Relaxed crystal structures

Na2NiO2 (Cmc21), relaxed in PBE:
{"group": "Cmc2_1", "cell": {"a": 2.848, "b": 10.17, "c": 8.421}, "sites": [["Na", "4a", 0, 0.1041, 0], ["Na", "4a", 0, 0.3516, 0.1776], ["Ni", "4a", 0, 0.3778, 0.845], ["O", "4a", 0, 0.0222, 0.2584], ["O", "4a", 0, 0.2201, 0.4381]]}

Na4SnO3 (Cc), relaxed in PBE:
{"group": "Cc", "cell": {"a": 5.843, "b": 17.472, "c": 5.982, "beta": 107.07}, "sites": [["Sn", "4a", 0.09, 0.1332, 0.55], ["Na", "4a", 0.1417, 0.0474, 0.0498], ["Na", "4a", 0.5407, 0.0515, 0.4874], ["Na", "4a", 0.4844, 0.171, 0.0389], ["Na", "4a", 0.0159, 0.2489, 0.0283], ["O", "4a", 0.3465, 0.0583, 0.7719], ["O", "4a", 0.2572, 0.1482, 0.2956], ["O", "4a", 0.2115, 0.2301, 0.7295]]}

Na3AgO2 (Ibam), relaxed in PBE:
{"group": "Ibam", "cell": {"a": 5.511, "b": 10.996, "c": 6.004}, "sites": [["Ag", "4c", 0, 0, 0], ["Na", "4b", 0.5, 0, 0.25], ["Na", "8g", 0, 0.2391, 0.25], ["O", "8j", 0.2724, 0.135, 0]]}

Na6O2Te (Fm-3m), relaxed in PBE:
{"group": "Fm-3m", "cell": {"a": 9.328}, "sites": [["Te", "4a", 0, 0, 0], ["O", "8c", 0.25, 0.25, 0.25], ["Na", "24d", 0, 0.25, 0.25]]}

Na3BiO3 (R3m), relaxed in PBE:
{"group": "R3m", "cell": {"a": 10.388, "c": 3.787}, "sites": [["Bi", "3a", 0, 0, 0.26], ["O", "9b", 0.1032, -0.1032, -0.0093], ["Na", "9b", 0.1812, -0.1812, 0.5075]]}

Na4SnO3 (Cc), relaxed in PBE:
{"group": "Cc", "cell": {"a": 5.96, "b": 16.991, "c": 5.989, "beta": 111.59}, "sites": [["Sn", "4a", 0.05, 0.1329, 0.59], ["Na", "4a", 0.0815, 0.0545, 0.0787], ["Na", "4a", 0.5302, 0.0404, 0.6043], ["Na", "4a", 0.5712, 0.1648, -0.0105], ["Na", "4a", 0.0417, 0.2534, 0.0209], ["O", "4a", 0.2999, 0.0534, 0.8345], ["O", "4a", 0.8133, 0.14, 0.7684], ["O", "4a", 0.2416, 0.2313, 0.7287]]}

Na4SnO3 (Cc), relaxed in PBE:
{"group": "Cc", "cell": {"a": 5.877, "b": 16.874, "c": 5.95, "beta": 110.13}, "sites": [["Sn", "4a", 0.02, 0.1433, 0.48], ["Na", "4a", 0.013, 0.0428, 0.0121], ["Na", "4a", 0.4979, 0.0339, 0.4769], ["Na", "4a", 0.4645, 0.1408, 0.0362], ["Na", "4a", 0.015, 0.2534, 0.979], ["O", "4a", 0.2533, 0.0664, 0.7159], ["O", "4a", 0.7741, 0.0633, 0.2696], ["O", "4a", 0.2173, 0.162, 0.2574]]}

Na4SnO3 (P-1), relaxed in PBE:
{"group": "P-1", "cell": {"a": 6.118, "b": 7.445, "c": 7.275, "alpha": 101.62, "beta": 102.7, "gamma": 63.91}, "sites": [["Sn", "2i", 0.1532, 0.1717, 0.227], ["O", "2i", 0.3846, 0.3191, 0.2929], ["O", "2i", 0.0504, 0.2244, 0.4947], ["O", "2i", 0.8405, 0.4076, 0.1097], ["Na", "2i", 0.7294, 0.5341, 0.4137], ["Na", "2i", 0.2526, 0.9088, 0.5862], ["Na", "2i", 0.9396, 0.3839, 0.8046], ["Na", "2i", 0.4726, 0.7011, -0.0211]]}

Na3BiO3 (P-1), relaxed in PBE:
{"group": "P-1", "cell": {"a": 6.03, "b": 6.067, "c": 7.536, "alpha": 80.13, "beta": 83.72, "gamma": 111.91}, "sites": [["Bi", "2i", 0.6777, 0.8715, 0.3341], ["O", "2i", 0.8956, 0.6763, 0.3439], ["O", "2i", 0.9319, 0.1896, 0.1509], ["O", "2i", 0.484, 0.7174, 0.1391], ["Na", "2i", 0.1132, 0.4399, 0.3401], ["Na", "2i", 0.217, 0.9548, 0.1031], ["Na", "2i", 0.7419, 0.4953, 0.0808]]}

Na3BiO3 (R-3), relaxed in PBE:
{"group": "R-3", "cell": {"a": 10.018, "c": 9.878}, "sites": [["Bi", "6c", 0, 0, 0.2631], ["O", "18f", 0.1728, 0.1892, 0.1583], ["Na", "18f", 0.2596, 0.0139, 0.0714]]}

Na3BiO3 (P-1), relaxed in PBE:
{"group": "P-1", "cell": {"a": 6.277, "b": 7.056, "c": 6.755, "alpha": 115.11, "beta": 98.04, "gamma": 66.47}, "sites": [["Bi", "2i", 0.2618, 0.0625, 0.1903], ["O", "2i", 0.4561, 0.2733, 0.2954], ["O", "2i", 0.0587, 0.2192, 0.4822], ["O", "2i", 1.016, 0.2482, 0.0273], ["Na", "2i", 0.7439, 0.4726, 0.3624], ["Na", "2i", 0.1907, 0.9874, 0.6686], ["Na", "2i", 0.8429, 0.459, 0.8135]]}

Na2SnO2 (C2/m), relaxed in PBE:
{"group": "C2/m", "cell": {"a": 10.546, "b": 6.87, "c": 5.86, "beta": 120.17}, "sites": [["Sn", "4i", 0.1218, 0, 0.309], ["O", "4i", 0.306, 0, 0.2785], ["O", "4g", 0, 0.2127, 0], ["Na", "4i", 0.5266, 0, 0.2788], ["Na", "4e", 0.25, 0.25, 0]]}
